Relaxed structures from a DFT study of SiMe2(NMe2)2 adsorbed on bare W(110)

They can include metastable forms and reference structures, such as a clean host or a free molecule. Learned potentials proposed many of the starting structures, and made any amorphous part.

A slab (C6H18N2SiW64), relaxed in r2SCAN+rVV10 with the first 32 atoms held:
91
Lattice="10.9511 0 0 -3.6504 10.3248 0 0 0 28" pbc="T T F"
W 0.913 1.291 5
W 3.65 1.291 5
W 6.388 1.291 5
W 9.126 1.291 5
W 0 3.872 5
W 2.738 3.872 5
W 5.476 3.872 5
W 8.213 3.872 5
W -0.913 6.453 5
W 1.825 6.453 5
W 4.563 6.453 5
W 7.301 6.453 5
W -1.825 9.034 5
W 0.913 9.034 5
W 3.65 9.034 5
W 6.388 9.034 5
W 0 0 7.235
W 2.738 0 7.235
W 5.476 0 7.235
W 8.213 0 7.235
W -0.913 2.581 7.235
W 1.825 2.581 7.235
W 4.563 2.581 7.235
W 7.301 2.581 7.235
W -1.825 5.162 7.235
W 0.913 5.162 7.235
W 3.65 5.162 7.235
W 6.388 5.162 7.235
W -2.738 7.744 7.235
W 0 7.744 7.235
W 2.738 7.744 7.235
W 5.476 7.744 7.235
W 0.914 1.289 9.473
W 3.651 1.293 9.474
W 6.389 1.29 9.474
W 9.125 1.29 9.478
W 0.003 3.871 9.473
W 2.723 3.883 9.498
W 5.458 3.881 9.479
W 8.211 3.871 9.463
W -0.898 6.445 9.481
W 1.838 6.439 9.493
W 4.561 6.451 9.472
W 7.302 6.453 9.468
W -1.824 9.033 9.475
W 0.911 9.035 9.471
W 3.651 9.037 9.473
W 6.39 9.034 9.481
W 5.479 0.006 11.643
W 8.211 0.004 11.65
W 1.812 2.568 11.641
W 4.567 2.567 11.613
W 7.298 2.576 11.635
W 10.023 2.564 11.611
W 6.397 5.171 11.61
W 9.104 5.152 11.611
W -2.738 7.745 11.642
W 5.487 7.75 11.628
W -0.003 7.767 11.628
W 2.757 7.772 11.601
W -3.648 10.318 11.646
W -0.913 10.319 11.635
W 0.906 5.16 11.756
W 3.653 5.171 11.789
H 1.474 2.244 14.01
H -0.311 7.212 14.048
N 0.711 5.362 14.116
H 4.61 3.153 14.225
N 3.74 5.112 14.179
H -1.393 5.175 14.202
H -0.525 3.631 14.327
H 5.754 4.49 14.343
H 5.124 6.694 14.307
H 1.446 7.365 14.277
C 0.572 6.777 14.548
H 3.452 7.212 14.49
C -0.509 4.677 14.627
C 4.767 4.143 14.659
C 4.159 6.426 14.747
C 1.921 2.72 14.897
Si 2.151 4.564 14.857
H 2.851 2.193 15.108
H 0.394 6.846 15.627
H 1.227 2.498 15.716
H -0.577 4.759 15.72
H 4.753 4.065 15.756
H 4.269 6.363 15.835
C 2.159 5.08 16.666
H 2.257 6.15 16.84
H 1.235 4.748 17.146
H 2.977 4.583 17.194

A slab (C6H18N2SiW64), relaxed in r2SCAN+rVV10 with the first 32 atoms held:
91
Lattice="10.9511 0 0 -3.6504 10.3248 0 0 0 28" pbc="T T F"
W 0.913 1.291 5
W 3.65 1.291 5
W 6.388 1.291 5
W 9.126 1.291 5
W 0 3.872 5
W 2.738 3.872 5
W 5.476 3.872 5
W 8.213 3.872 5
W -0.913 6.453 5
W 1.825 6.453 5
W 4.563 6.453 5
W 7.301 6.453 5
W -1.825 9.034 5
W 0.913 9.034 5
W 3.65 9.034 5
W 6.388 9.034 5
W 0 0 7.235
W 2.738 0 7.235
W 5.476 0 7.235
W 8.213 0 7.235
W -0.913 2.581 7.235
W 1.825 2.581 7.235
W 4.563 2.581 7.235
W 7.301 2.581 7.235
W -1.825 5.162 7.235
W 0.913 5.162 7.235
W 3.65 5.162 7.235
W 6.388 5.162 7.235
W -2.738 7.744 7.235
W 0 7.744 7.235
W 2.738 7.744 7.235
W 5.476 7.744 7.235
W 0.913 1.29 9.469
W 3.648 1.291 9.477
W 6.388 1.291 9.478
W 9.127 1.29 9.473
W -0.014 3.881 9.48
W 2.739 3.871 9.468
W 5.474 3.874 9.477
W 8.214 3.872 9.476
W 7.316 6.443 9.488
W -0.917 6.456 9.487
W 1.812 6.463 9.48
W 4.564 6.452 9.469
W -1.811 9.023 9.488
W 0.912 9.033 9.475
W 3.652 9.033 9.473
W 6.389 9.034 9.467
W -0.003 0.014 11.622
W 2.738 0.021 11.625
W 5.486 0.008 11.621
W 1.829 2.585 11.638
W 4.563 2.582 11.645
W 7.297 2.57 11.622
W 10.034 2.572 11.626
W 0.927 5.153 11.602
W 3.648 5.158 11.638
W 6.369 5.155 11.625
W 5.461 7.742 11.622
W 8.207 7.747 11.642
W 2.745 7.752 11.626
W 4.573 10.318 11.645
W -1.812 5.165 11.778
W 0.002 7.731 11.776
H 7.498 8.215 13.772
N -1.803 5.162 14.14
N 0 7.742 14.137
H 7.022 5.389 14.215
H -0.952 9.658 14.189
H -1.096 3.177 14.272
H 2.107 7.773 14.267
H 7.621 3.727 14.368
H 0.171 4.393 14.427
H 1.409 6.163 14.443
H 0.815 9.674 14.356
C -0.096 9.144 14.638
C -0.857 4.159 14.699
C 7.806 4.764 14.654
Si -1.453 6.838 14.748
C 1.271 7.212 14.702
C 7.975 7.901 14.723
H 7.185 7.384 15.275
H -2.761 8.833 15.251
H 7.759 4.844 15.749
H -0.196 9.17 15.732
H -0.958 4.094 15.788
H 1.297 7.343 15.79
C -1.107 6.601 16.587
H -0.229 5.995 16.811
H -1.963 6.13 17.075
H -0.968 7.57 17.072

A slab (C6H18N2SiW64), relaxed in r2SCAN+rVV10 with the first 32 atoms held:
91
Lattice="10.9511 0 0 -3.6504 10.3248 0 0 0 28" pbc="T T F"
W 0.913 1.291 5
W 3.65 1.291 5
W 6.388 1.291 5
W 9.126 1.291 5
W 0 3.872 5
W 2.738 3.872 5
W 5.476 3.872 5
W 8.213 3.872 5
W -0.913 6.453 5
W 1.825 6.453 5
W 4.563 6.453 5
W 7.301 6.453 5
W -1.825 9.034 5
W 0.913 9.034 5
W 3.65 9.034 5
W 6.388 9.034 5
W 0 0 7.235
W 2.738 0 7.235
W 5.476 0 7.235
W 8.213 0 7.235
W -0.913 2.581 7.235
W 1.825 2.581 7.235
W 4.563 2.581 7.235
W 7.301 2.581 7.235
W -1.825 5.162 7.235
W 0.913 5.162 7.235
W 3.65 5.162 7.235
W 6.388 5.162 7.235
W -2.738 7.744 7.235
W 0 7.744 7.235
W 2.738 7.744 7.235
W 5.476 7.744 7.235
W 0.911 1.291 9.472
W 3.648 1.294 9.476
W 6.391 1.296 9.478
W 9.128 1.28 9.482
W -0.009 3.861 9.476
W 2.74 3.878 9.47
W 5.473 3.873 9.477
W 8.213 3.87 9.475
W -0.905 6.441 9.487
W 7.311 6.447 9.481
W 1.819 6.47 9.477
W 4.563 6.454 9.472
W -1.815 9.021 9.484
W 0.917 9.035 9.468
W 3.655 9.037 9.48
W 6.39 9.025 9.465
W 5.486 0.009 11.631
W 8.207 0.003 11.636
W 4.543 2.57 11.644
W 7.296 2.568 11.633
W 10.015 2.575 11.642
W 3.637 5.148 11.638
W 6.368 5.152 11.616
W 2.758 7.735 11.62
W 5.488 7.749 11.636
W -2.745 7.773 11.611
W -0.859 10.306 11.611
W 0.023 0.007 11.67
W 1.825 2.56 11.667
W 9.122 5.149 11.729
W 0.909 5.158 11.664
W 0.004 7.757 11.784
C 0.298 1.739 13.355
H 8.234 5.115 13.648
H 0.25 0.692 13.763
H 1.267 2.145 13.755
H -0.491 2.295 13.909
Si -0.107 5.783 13.916
N -0.062 7.649 14.045
H 2.569 4.747 14.283
H 2.048 7.564 14.301
H -2.135 8.055 14.275
C 9.057 5.294 14.396
H 1.323 9.168 14.538
H -1.065 9.423 14.585
C 1.183 8.096 14.707
C -1.175 8.339 14.713
H 9.12 4.343 14.928
H 8.596 6.043 15.043
C 2.192 4.858 15.302
N 0.779 5.169 15.286
H 2.375 3.912 15.829
H 2.782 5.639 15.808
H 1.135 7.898 15.785
H -1.185 8.109 15.787
C 0.263 5.276 16.64
H -0.791 5.549 16.65
H 0.367 4.321 17.173
H 0.812 6.031 17.223

The free adsorbate (C6H18N2Si), relaxed in r2SCAN+rVV10:
27
C6H18N2Si
Si -0.068 -0.32 0.485
C -0.134 -2.188 0.576
H 0.72 -2.546 1.156
H -1.036 -2.56 1.068
H -0.076 -2.648 -0.413
C -0.265 0.366 2.214
H -1.254 0.096 2.592
H -0.193 1.456 2.233
H 0.47 -0.032 2.918
C -2.515 -0.549 -0.873
N -1.299 0.188 -0.611
C -1.403 1.581 -0.995
H -2.778 -0.492 -1.937
H -2.394 -1.601 -0.618
H -3.374 -0.158 -0.306
H -1.63 1.672 -2.065
H -0.459 2.093 -0.807
H -2.198 2.107 -0.446
C 1.78 0.02 -1.527
N 1.413 0.291 -0.152
C 2.532 0.743 0.643
H 0.903 -0.289 -2.096
H 2.542 -0.77 -1.606
H 2.192 0.92 -2.004
H 2.218 0.975 1.659
H 2.97 1.653 0.212
H 3.335 -0.008 0.698

A slab (C6H18N2SiW64), relaxed in rev-vdW-DF2 with the first 32 atoms held:
91
Lattice="10.9873 0 0 -3.6624 10.3589 0 0 0 28.0924" pbc="T T F"
W 0.916 1.295 5.016
W 3.662 1.295 5.016
W 6.409 1.295 5.016
W 9.156 1.295 5.016
W 0 3.885 5.016
W 2.747 3.885 5.016
W 5.494 3.885 5.016
W 8.24 3.885 5.016
W -0.916 6.474 5.016
W 1.831 6.474 5.016
W 4.578 6.474 5.016
W 7.325 6.474 5.016
W -1.831 9.064 5.016
W 0.916 9.064 5.016
W 3.662 9.064 5.016
W 6.409 9.064 5.016
W 0 0 7.259
W 2.747 0 7.259
W 5.494 0 7.259
W 8.24 0 7.259
W -0.916 2.59 7.259
W 1.831 2.59 7.259
W 4.578 2.59 7.259
W 7.325 2.59 7.259
W -1.831 5.179 7.259
W 0.916 5.179 7.259
W 3.662 5.179 7.259
W 6.409 5.179 7.259
W -2.747 7.77 7.259
W 0 7.77 7.259
W 2.747 7.77 7.259
W 5.494 7.77 7.259
W 0.917 1.294 9.501
W 3.663 1.296 9.499
W 6.41 1.294 9.501
W 9.156 1.295 9.505
W 0.003 3.885 9.504
W 2.731 3.897 9.525
W 5.476 3.895 9.506
W 8.237 3.883 9.491
W -0.899 6.465 9.508
W 1.845 6.459 9.523
W 4.575 6.471 9.502
W 7.326 6.476 9.495
W -1.831 9.063 9.502
W 0.915 9.065 9.498
W 3.662 9.067 9.5
W 6.41 9.064 9.507
W 4.579 2.575 11.644
W 10.056 2.573 11.649
W 6.42 5.189 11.644
W 9.135 5.168 11.641
W 2.764 7.799 11.639
W 5.496 0.006 11.677
W 8.238 0.005 11.682
W 1.818 2.575 11.672
W 7.32 2.587 11.667
W -2.746 7.77 11.675
W -0.001 7.79 11.655
W 5.507 7.778 11.661
W -3.66 10.352 11.68
W -0.916 10.353 11.666
W 0.911 5.173 11.798
W 3.665 5.189 11.822
H 1.534 2.236 14.052
H -0.376 7.158 14.143
N 3.771 5.172 14.218
N 0.716 5.339 14.177
H 4.729 3.247 14.301
H -1.39 5.075 14.262
H 5.096 6.819 14.323
H 1.386 7.373 14.341
H -0.463 3.554 14.365
H 5.823 4.642 14.363
H 3.389 7.276 14.464
C 0.534 6.748 14.629
C 4.848 4.26 14.711
C -0.482 4.603 14.683
C 4.128 6.52 14.758
C 2.018 2.706 14.934
Si 2.192 4.566 14.908
H 2.983 2.2 15.078
H 0.379 6.802 15.722
H 1.373 2.446 15.793
H 4.859 4.217 15.818
H -0.551 4.667 15.787
H 4.224 6.496 15.857
C 2.2 5.065 16.732
H 2.27 6.144 16.921
H 3.043 4.58 17.25
H 1.282 4.698 17.217

A slab (C6H18N2SiW64), relaxed in vdW-DF2 with the first 32 atoms held:
91
Lattice="11.2424 0 0 -3.7475 10.5994 0 0 0 28.7448" pbc="T T F"
W 0.937 1.325 5.133
W 3.747 1.325 5.133
W 6.558 1.325 5.133
W 9.369 1.325 5.133
W 0 3.975 5.133
W 2.811 3.975 5.133
W 5.622 3.975 5.133
W 8.431 3.975 5.133
W -0.937 6.625 5.133
W 1.873 6.625 5.133
W 4.684 6.625 5.133
W 7.495 6.625 5.133
W -1.874 9.274 5.133
W 0.937 9.274 5.133
W 3.747 9.274 5.133
W 6.558 9.274 5.133
W 0 0 7.428
W 2.811 0 7.428
W 5.622 0 7.428
W 8.431 0 7.428
W -0.937 2.65 7.428
W 1.873 2.65 7.428
W 4.684 2.65 7.428
W 7.495 2.65 7.428
W -1.874 5.299 7.428
W 0.937 5.299 7.428
W 3.747 5.299 7.428
W 6.558 5.299 7.428
W -2.811 7.95 7.428
W 0 7.95 7.428
W 2.811 7.95 7.428
W 5.622 7.95 7.428
W 0.938 1.324 9.725
W 3.749 1.324 9.721
W 6.56 1.324 9.725
W 9.37 1.326 9.73
W 0.004 3.978 9.733
W 5.606 3.984 9.731
W 8.431 3.973 9.717
W -0.922 6.616 9.732
W 4.681 6.619 9.733
W 7.496 6.626 9.719
W -1.875 9.275 9.725
W 0.936 9.276 9.721
W 3.747 9.276 9.725
W 6.557 9.274 9.731
W 2.799 3.99 9.751
W 1.884 6.609 9.75
W 5.623 0.005 11.949
W 1.859 2.629 11.931
W 4.682 2.633 11.92
W 7.492 2.648 11.944
W 10.293 2.636 11.934
W 6.57 5.309 11.921
W 9.352 5.291 11.919
W -2.808 7.951 11.948
W 0.002 7.971 11.923
W 2.826 7.98 11.918
W 5.635 7.961 11.937
W -0.938 10.596 11.943
W 8.431 0.005 11.957
W -3.745 10.594 11.957
W 0.935 5.292 12.07
W 3.752 5.306 12.077
H 2.233 2.361 14.636
H -0.288 7.268 14.669
H 5.895 4.754 14.833
H -1.303 5.177 14.8
N 3.834 5.301 14.82
N 0.811 5.446 14.787
H 5.166 6.96 14.793
H 4.798 3.375 14.866
H -0.394 3.667 14.896
H 1.445 7.499 14.905
H 3.48 7.418 14.995
C 4.957 4.382 15.247
C -0.424 4.698 15.237
C 0.595 6.885 15.187
C 4.23 6.683 15.279
C 2.187 2.847 15.614
Si 2.281 4.726 15.585
H 1.259 2.53 16.097
H 3.014 2.451 16.209
H 5.052 4.348 16.343
H -0.532 4.725 16.331
H 0.419 6.977 16.266
H 4.379 6.717 16.365
C 2.287 5.267 17.409
H 2.324 6.346 17.558
H 3.148 4.831 17.925
H 1.391 4.892 17.911

A slab (C6H18N2SiW64), relaxed in rev-vdW-DF2 with the first 32 atoms held:
91
Lattice="10.9873 0 0 -3.6624 10.3589 0 0 0 28.0924" pbc="T T F"
W 0.916 1.295 5.016
W 3.662 1.295 5.016
W 6.409 1.295 5.016
W 9.156 1.295 5.016
W 0 3.885 5.016
W 2.747 3.885 5.016
W 5.494 3.885 5.016
W 8.24 3.885 5.016
W -0.916 6.474 5.016
W 1.831 6.474 5.016
W 4.578 6.474 5.016
W 7.325 6.474 5.016
W -1.831 9.064 5.016
W 0.916 9.064 5.016
W 3.662 9.064 5.016
W 6.409 9.064 5.016
W 0 0 7.259
W 2.747 0 7.259
W 5.494 0 7.259
W 8.24 0 7.259
W -0.916 2.59 7.259
W 1.831 2.59 7.259
W 4.578 2.59 7.259
W 7.325 2.59 7.259
W -1.831 5.179 7.259
W 0.916 5.179 7.259
W 3.662 5.179 7.259
W 6.409 5.179 7.259
W -2.747 7.77 7.259
W 0 7.77 7.259
W 2.747 7.77 7.259
W 5.494 7.77 7.259
W 0.915 1.294 9.498
W 3.66 1.3 9.504
W 6.412 1.3 9.506
W 9.159 1.284 9.51
W -0.007 3.872 9.502
W 2.748 3.892 9.497
W 5.491 3.885 9.504
W 8.241 3.884 9.504
W -0.908 6.463 9.516
W 1.825 6.492 9.504
W 4.578 6.475 9.5
W 7.334 6.468 9.508
W -1.82 9.051 9.512
W 0.919 9.065 9.497
W 3.668 9.067 9.507
W 6.412 9.054 9.493
W -2.753 7.796 11.645
W -0.859 10.34 11.646
W 0.025 0.007 11.701
W 5.506 0.013 11.666
W 8.236 0.001 11.671
W 1.829 2.566 11.698
W 4.558 2.581 11.678
W 7.319 2.574 11.67
W 10.043 2.587 11.673
W 0.917 5.173 11.697
W 3.65 5.168 11.669
W 6.39 5.168 11.651
W 9.151 5.165 11.748
W 2.767 7.765 11.652
W 5.506 7.774 11.669
W 0.003 7.783 11.816
C 0.29 1.746 13.394
H 8.291 5.146 13.709
H 0.244 0.688 13.799
H 1.271 2.151 13.792
H -0.499 2.302 13.961
Si -0.078 5.783 13.969
N -0.053 7.669 14.086
H 2.616 4.798 14.298
H 2.068 7.61 14.335
H -2.143 8.045 14.312
C -1.866 5.287 14.467
H 1.319 9.216 14.573
H -1.086 9.442 14.617
C 1.19 8.135 14.747
C -1.18 8.349 14.753
H 9.181 4.311 14.971
H 8.668 6.023 15.149
C 2.25 4.878 15.334
N 0.831 5.181 15.345
H 2.451 3.91 15.834
H 1.147 7.94 15.834
H -1.187 8.124 15.837
H 2.848 5.653 15.857
C 0.325 5.255 16.708
H -0.744 5.5 16.732
H 0.461 4.289 17.231
H 0.862 6.023 17.302

A slab (C6H18N2SiW64), relaxed in vdW-DF2 with the first 32 atoms held:
91
Lattice="11.2424 0 0 -3.7475 10.5994 0 0 0 28.7448" pbc="T T F"
W 0.937 1.325 5.133
W 3.747 1.325 5.133
W 6.558 1.325 5.133
W 9.369 1.325 5.133
W 0 3.975 5.133
W 2.811 3.975 5.133
W 5.622 3.975 5.133
W 8.431 3.975 5.133
W -0.937 6.625 5.133
W 1.873 6.625 5.133
W 4.684 6.625 5.133
W 7.495 6.625 5.133
W -1.874 9.274 5.133
W 0.937 9.274 5.133
W 3.747 9.274 5.133
W 6.558 9.274 5.133
W 0 0 7.428
W 2.811 0 7.428
W 5.622 0 7.428
W 8.431 0 7.428
W -0.937 2.65 7.428
W 1.873 2.65 7.428
W 4.684 2.65 7.428
W 7.495 2.65 7.428
W -1.874 5.299 7.428
W 0.937 5.299 7.428
W 3.747 5.299 7.428
W 6.558 5.299 7.428
W -2.811 7.95 7.428
W 0 7.95 7.428
W 2.811 7.95 7.428
W 5.622 7.95 7.428
W 0.937 1.323 9.73
W 3.745 1.332 9.725
W 6.56 1.33 9.727
W 9.371 1.317 9.735
W 0 3.953 9.719
W 2.804 3.985 9.733
W 5.619 3.976 9.729
W 8.433 3.974 9.724
W -0.922 6.612 9.743
W 1.859 6.644 9.736
W 4.686 6.624 9.724
W 7.498 6.623 9.724
W -1.856 9.257 9.739
W 0.936 9.274 9.724
W 3.754 9.278 9.725
W 6.564 9.266 9.722
W 5.633 0.022 11.935
W 8.424 -0.001 11.939
W 4.663 2.646 11.947
W 7.499 2.636 11.947
W 3.745 5.299 11.944
W 6.555 5.291 11.937
W 9.357 5.282 11.935
W -2.815 7.962 11.924
W 2.838 7.962 11.911
W 5.635 7.954 11.942
W -0.879 10.581 11.92
W 1.88 2.636 11.975
W 10.284 2.646 11.951
W 0.93 5.312 12.025
W -3.718 10.59 11.974
W 0.009 7.962 12.142
C 0.23 1.812 13.81
H 0.201 0.76 14.171
H 1.198 2.211 14.183
H -0.55 2.337 14.384
H 3.174 5.333 14.502
Si 0.302 5.921 14.517
N 0.058 7.846 14.503
H 9.044 5.359 14.619
H 2.17 8.176 14.732
H -2.067 7.897 14.798
H 1.168 9.619 14.945
H -1.248 9.447 15.042
C 1.229 8.545 15.14
C -1.168 8.367 15.196
C -1.339 5.28 15.294
H -1.217 4.22 15.534
C 2.944 5.441 15.565
N 1.496 5.538 15.77
H 3.481 6.329 15.936
H 3.352 4.561 16.08
H -1.625 5.8 16.212
H 1.23 8.377 16.223
H -1.112 8.17 16.274
C 1.194 5.582 17.214
H 0.124 5.64 17.399
H 1.574 4.68 17.712
H 1.671 6.448 17.699
